Relaxed structures from a DFT study of Rh(CH3CH(CH2)CH3)(CO)2 adsorbed on Al/Rh-terminated RhAl(110)

They can include metastable forms and reference structures, such as a clean host or a free molecule. Learned potentials proposed many of the starting structures, and made any amorphous part.

A slab (Al32C6H9O2Rh33), relaxed in rev-vdW-DF2 with the first 32 atoms held:
82
Lattice="10.3569 0 0 -3.4523 9.7646 0 0 0 25" pbc="T T F"
Rh 0.863 1.221 6
Al 3.452 1.221 6
Rh 6.042 1.221 6
Al 8.631 1.221 6
Al 0 3.662 6
Rh 2.589 3.662 6
Al 5.178 3.662 6
Rh 7.768 3.662 6
Rh -0.863 6.103 6
Al 1.726 6.103 6
Rh 4.315 6.103 6
Al 6.905 6.103 6
Al -1.726 8.544 6
Rh 0.863 8.544 6
Al 3.452 8.544 6
Rh 6.042 8.544 6
Al 0 0 8.114
Rh 2.589 0 8.114
Al 5.178 0 8.114
Rh 7.768 0 8.114
Rh -0.863 2.441 8.114
Al 1.726 2.441 8.114
Rh 4.315 2.441 8.114
Al 6.905 2.441 8.114
Al -1.726 4.882 8.114
Rh 0.863 4.882 8.114
Al 3.452 4.882 8.114
Rh 6.042 4.882 8.114
Rh -2.589 7.324 8.114
Al 0 7.324 8.114
Rh 2.589 7.324 8.114
Al 5.179 7.324 8.114
Rh 0.862 1.217 10.17
Al 3.451 1.203 10.24
Rh 6.038 1.223 10.186
Al 8.633 1.233 10.236
Al -0.015 3.653 10.238
Rh 2.586 3.654 10.185
Rh 7.727 3.692 10.211
Rh -0.86 6.101 10.184
Rh 4.316 6.102 10.217
Al -1.714 8.55 10.236
Rh 0.906 8.515 10.213
Rh 6.043 8.546 10.184
Al 5.169 3.651 10.256
Al 1.721 6.091 10.257
Al 6.913 6.121 10.256
Al 3.466 8.556 10.257
Rh 7.776 0.044 12.246
Rh 9.484 2.439 12.24
Rh 0.831 4.858 12.249
Rh -2.55 7.346 12.244
Rh -0.86 9.753 12.242
Rh 4.307 2.404 12.254
Al 3.386 4.787 12.326
Al 5.171 0.004 12.436
Al 1.686 2.384 12.416
Al 6.917 2.438 12.436
Al -1.714 4.876 12.435
Rh 6.068 4.881 12.372
Al -0.008 7.33 12.437
Rh 2.579 7.339 12.377
Al 5.253 7.433 12.379
Al 0.024 0.032 12.473
Rh 4.263 6.014 14.182
C 5.976 5.009 14.462
C 2.699 7.229 14.478
H 3.83 2.928 14.804
H 1.598 4.407 14.856
O 6.734 4.647 15.285
O 2.058 7.772 15.299
C 3.766 2.913 15.912
C 1.642 4.298 15.958
H 3.195 2.014 16.19
H 1.062 3.4 16.22
H 4.791 2.806 16.297
C 3.907 5.454 16.257
C 3.09 4.182 16.44
H 1.138 5.175 16.393
H 4.905 5.353 16.701
H 3.399 6.316 16.707
H 3.038 4.062 17.547

A slab (Al32C6H9O2Rh33), relaxed in rev-vdW-DF2 with the first 32 atoms held:
82
Lattice="10.3569 0 0 -3.4523 9.7646 0 0 0 25" pbc="T T F"
Rh 0.863 1.221 6
Al 3.452 1.221 6
Rh 6.042 1.221 6
Al 8.631 1.221 6
Al 0 3.662 6
Rh 2.589 3.662 6
Al 5.178 3.662 6
Rh 7.768 3.662 6
Rh -0.863 6.103 6
Al 1.726 6.103 6
Rh 4.315 6.103 6
Al 6.905 6.103 6
Al -1.726 8.544 6
Rh 0.863 8.544 6
Al 3.452 8.544 6
Rh 6.042 8.544 6
Al 0 0 8.114
Rh 2.589 0 8.114
Al 5.178 0 8.114
Rh 7.768 0 8.114
Rh -0.863 2.441 8.114
Al 1.726 2.441 8.114
Rh 4.315 2.441 8.114
Al 6.905 2.441 8.114
Al -1.726 4.882 8.114
Rh 0.863 4.882 8.114
Al 3.452 4.882 8.114
Rh 6.042 4.882 8.114
Rh -2.589 7.324 8.114
Al 0 7.324 8.114
Rh 2.589 7.324 8.114
Al 5.179 7.324 8.114
Rh 0.864 1.221 10.181
Rh 6.041 1.22 10.215
Rh 2.63 3.634 10.214
Al 0.01 3.666 10.236
Rh 7.767 3.666 10.184
Rh -0.863 6.1 10.172
Al 1.724 6.086 10.245
Rh 4.308 6.108 10.192
Al 6.906 6.116 10.239
Al -1.742 8.536 10.233
Rh 0.864 8.53 10.183
Rh 6.004 8.574 10.211
Al 3.446 1.211 10.256
Al 8.639 1.239 10.257
Al 5.191 3.672 10.259
Al 3.446 8.536 10.258
Rh -0.826 2.467 12.245
Rh 0.862 4.867 12.242
Rh 6.047 4.925 12.248
Rh 7.761 7.326 12.243
Rh -0.899 9.737 12.236
Rh 2.593 7.29 12.272
Al 1.65 9.674 12.31
Al 0.016 -0.001 12.446
Rh 7.803 0.002 12.375
Al 1.716 2.438 12.441
Rh 4.303 2.457 12.384
Al 6.976 2.546 12.375
Al 3.446 4.878 12.424
Al -0.042 7.277 12.416
Al 5.205 7.326 12.433
Al -1.707 4.914 12.466
Rh 5.971 1.095 14.174
C 7.707 0.144 14.471
C 4.42 2.317 14.493
H 2.471 7.669 14.501
O 3.793 2.853 15.329
H 0.407 8.847 15.261
O 5.008 9.58 15.31
C 2.095 7.537 15.549
H 1.531 6.593 15.573
C 1.235 8.72 15.989
C 5.457 0.267 16.109
H 2.989 7.428 16.185
H 4.851 1.035 16.605
H 6.394 0.134 16.667
H -0.013 7.473 17.281
C 0.581 8.397 17.349
H -0.084 9.212 17.668
H 1.349 8.256 18.126

A slab (Al32C6H9O2Rh33), relaxed in rev-vdW-DF2 with the first 32 atoms held:
82
Lattice="10.3569 0 0 -3.4523 9.7646 0 0 0 25" pbc="T T F"
Rh 0.863 1.221 6
Al 3.452 1.221 6
Rh 6.042 1.221 6
Al 8.631 1.221 6
Al 0 3.662 6
Rh 2.589 3.662 6
Al 5.178 3.662 6
Rh 7.768 3.662 6
Rh -0.863 6.103 6
Al 1.726 6.103 6
Rh 4.315 6.103 6
Al 6.905 6.103 6
Al -1.726 8.544 6
Rh 0.863 8.544 6
Al 3.452 8.544 6
Rh 6.042 8.544 6
Al 0 0 8.114
Rh 2.589 0 8.114
Al 5.178 0 8.114
Rh 7.768 0 8.114
Rh -0.863 2.441 8.114
Al 1.726 2.441 8.114
Rh 4.315 2.441 8.114
Al 6.905 2.441 8.114
Al -1.726 4.882 8.114
Rh 0.863 4.882 8.114
Al 3.452 4.882 8.114
Rh 6.042 4.882 8.114
Rh -2.589 7.324 8.114
Al 0 7.324 8.114
Rh 2.589 7.324 8.114
Al 5.179 7.324 8.114
Rh 0.856 1.226 10.192
Rh 6.042 1.221 10.215
Rh 2.629 3.633 10.214
Al 0.015 3.669 10.245
Rh 7.781 3.665 10.183
Rh -0.861 6.104 10.172
Al 1.726 6.093 10.236
Rh 4.316 6.102 10.181
Al 6.907 6.121 10.233
Al -1.737 8.538 10.239
Rh 0.859 8.544 10.184
Rh 6.001 8.57 10.212
Al 3.447 1.206 10.259
Al 8.636 1.229 10.259
Al 5.186 3.671 10.256
Al 3.438 8.53 10.258
Rh 0.877 4.889 12.241
Rh 6.056 4.925 12.235
Rh 2.578 7.28 12.246
Rh 7.763 7.329 12.243
Rh -0.901 9.746 12.248
Rh -0.83 2.449 12.272
Al 6.964 2.543 12.309
Al 1.729 2.449 12.423
Rh 4.296 2.448 12.385
Al -1.696 4.938 12.414
Al 3.453 4.894 12.442
Al 5.184 7.309 12.447
Al 1.652 9.663 12.376
Rh 4.326 9.732 12.377
Al 6.912 9.739 12.433
Al -0.023 7.296 12.466
Rh 6.138 1.334 14.175
C 7.616 0.019 14.474
C 4.463 2.381 14.493
H 9.143 2.435 14.485
H 7.353 4.005 15.225
O 3.748 2.786 15.332
O 4.727 9.187 15.316
C 9.145 2.845 15.529
H -0.504 3.687 15.542
C 7.745 3.275 15.963
C 6.759 2.119 16.098
H 9.541 2.043 16.173
H 5.836 2.446 16.593
H 7.193 1.284 16.666
H 8.514 4.884 17.23
C 7.836 4.02 17.312
H 6.848 4.385 17.625
H 8.222 3.354 18.099

A slab (Al32C6H9O2Rh33), relaxed in rev-vdW-DF2 with the first 32 atoms held:
82
Lattice="10.3569 0 0 -3.4523 9.7646 0 0 0 25" pbc="T T F"
Rh 0.863 1.221 6
Al 3.452 1.221 6
Rh 6.042 1.221 6
Al 8.631 1.221 6
Al 0 3.662 6
Rh 2.589 3.662 6
Al 5.178 3.662 6
Rh 7.768 3.662 6
Rh -0.863 6.103 6
Al 1.726 6.103 6
Rh 4.315 6.103 6
Al 6.905 6.103 6
Al -1.726 8.544 6
Rh 0.863 8.544 6
Al 3.452 8.544 6
Rh 6.042 8.544 6
Al 0 0 8.114
Rh 2.589 0 8.114
Al 5.178 0 8.114
Rh 7.768 0 8.114
Rh -0.863 2.441 8.114
Al 1.726 2.441 8.114
Rh 4.315 2.441 8.114
Al 6.905 2.441 8.114
Al -1.726 4.882 8.114
Rh 0.863 4.882 8.114
Al 3.452 4.882 8.114
Rh 6.042 4.882 8.114
Rh -2.589 7.324 8.114
Al 0 7.324 8.114
Rh 2.589 7.324 8.114
Al 5.179 7.324 8.114
Rh 0.891 1.202 10.194
Rh 6.016 1.237 10.221
Al 8.632 1.226 10.239
Rh 2.623 3.642 10.202
Al 0.006 3.668 10.233
Rh 7.767 3.666 10.175
Rh -0.869 6.108 10.18
Al 1.723 6.1 10.239
Rh 4.317 6.1 10.18
Al 6.904 6.1 10.245
Al -1.739 8.528 10.248
Al 3.448 8.54 10.244
Rh 6.031 8.547 10.184
Rh 0.831 8.566 10.214
Al 3.455 1.222 10.285
Al 5.185 3.676 10.264
Rh -0.857 2.463 12.232
Rh 0.859 4.885 12.241
Rh 2.597 7.288 12.244
Rh 7.755 7.314 12.249
Rh 6.051 4.889 12.261
Rh 4.345 9.759 12.269
Al 10.337 0.01 12.373
Al 1.686 2.49 12.396
Rh 4.329 2.481 12.442
Al 6.938 2.472 12.372
Al 3.441 4.89 12.443
Al 0.003 7.296 12.426
Al 5.179 7.298 12.412
Al 1.787 9.695 12.353
Rh -0.948 9.759 12.41
Al -1.716 4.893 12.459
C 2.406 0.004 14.398
H 7.843 0.142 14.366
C 4.167 2.511 14.449
Rh 4.359 0.517 14.51
H 7.014 2.515 15.088
O 3.935 3.21 15.375
O -1.703 9.613 15.37
C 4.588 9.682 15.454
H 4.473 8.596 15.587
H 9.085 0.2 15.655
C 5.623 0.243 16.146
C 7.231 2.218 16.129
C 7.054 0.711 16.303
H 2.099 8.909 16.258
H 8.263 2.525 16.352
H 6.544 2.786 16.774
H 4.954 0.741 16.875
H 7.325 0.472 17.357

A slab (Al32C6H9O2Rh33), relaxed in rev-vdW-DF2 with the first 32 atoms held:
82
Lattice="10.3569 0 0 -3.4523 9.7646 0 0 0 25" pbc="T T F"
Rh 0.863 1.221 6
Al 3.452 1.221 6
Rh 6.042 1.221 6
Al 8.631 1.221 6
Al 0 3.662 6
Rh 2.589 3.662 6
Al 5.178 3.662 6
Rh 7.768 3.662 6
Rh -0.863 6.103 6
Al 1.726 6.103 6
Rh 4.315 6.103 6
Al 6.905 6.103 6
Al -1.726 8.544 6
Rh 0.863 8.544 6
Al 3.452 8.544 6
Rh 6.042 8.544 6
Al 0 0 8.114
Rh 2.589 0 8.114
Al 5.178 0 8.114
Rh 7.768 0 8.114
Rh -0.863 2.441 8.114
Al 1.726 2.441 8.114
Rh 4.315 2.441 8.114
Al 6.905 2.441 8.114
Al -1.726 4.882 8.114
Rh 0.863 4.882 8.114
Al 3.452 4.882 8.114
Rh 6.042 4.882 8.114
Rh -2.589 7.324 8.114
Al 0 7.324 8.114
Rh 2.589 7.324 8.114
Al 5.179 7.324 8.114
Rh 0.866 1.219 10.185
Rh 6.041 1.22 10.217
Rh 2.631 3.634 10.212
Al 0.011 3.668 10.236
Rh 7.77 3.664 10.184
Rh -0.865 6.101 10.171
Al 1.724 6.086 10.239
Rh 4.313 6.105 10.185
Al 6.907 6.116 10.236
Al -1.742 8.537 10.24
Rh 0.858 8.538 10.185
Rh 6.001 8.575 10.213
Al 3.445 1.208 10.256
Al 8.638 1.238 10.257
Al 5.193 3.675 10.256
Al 3.443 8.535 10.257
Rh -0.823 2.464 12.245
Rh 0.866 4.872 12.241
Rh 6.05 4.928 12.244
Rh 2.578 7.286 12.25
Rh 7.756 7.323 12.242
Rh -0.896 9.743 12.252
Al 1.658 9.67 12.329
Al 1.719 2.451 12.437
Rh 4.306 2.464 12.373
Al 6.983 2.55 12.379
Al 3.444 4.891 12.435
Al -0.04 7.268 12.419
Al 5.188 7.319 12.437
Al -3.444 9.76 12.436
Rh 4.336 9.762 12.375
Al -1.703 4.916 12.472
Rh 5.982 1.144 14.182
C 7.66 0.091 14.475
C 4.455 2.411 14.466
H -0.203 9.441 14.848
H 1.956 7.862 14.873
O 3.852 2.999 15.287
O 4.945 9.45 15.294
C 1.86 7.871 15.977
C -0.182 9.374 15.955
H -0.819 8.522 16.24
H 2.815 0.53 16.348
C 5.601 0.635 16.266
H 1.229 7.013 16.256
H 2.866 7.71 16.394
C 1.25 9.187 16.465
H 6.591 0.47 16.709
H 5.156 1.536 16.705
H 1.171 9.099 17.573
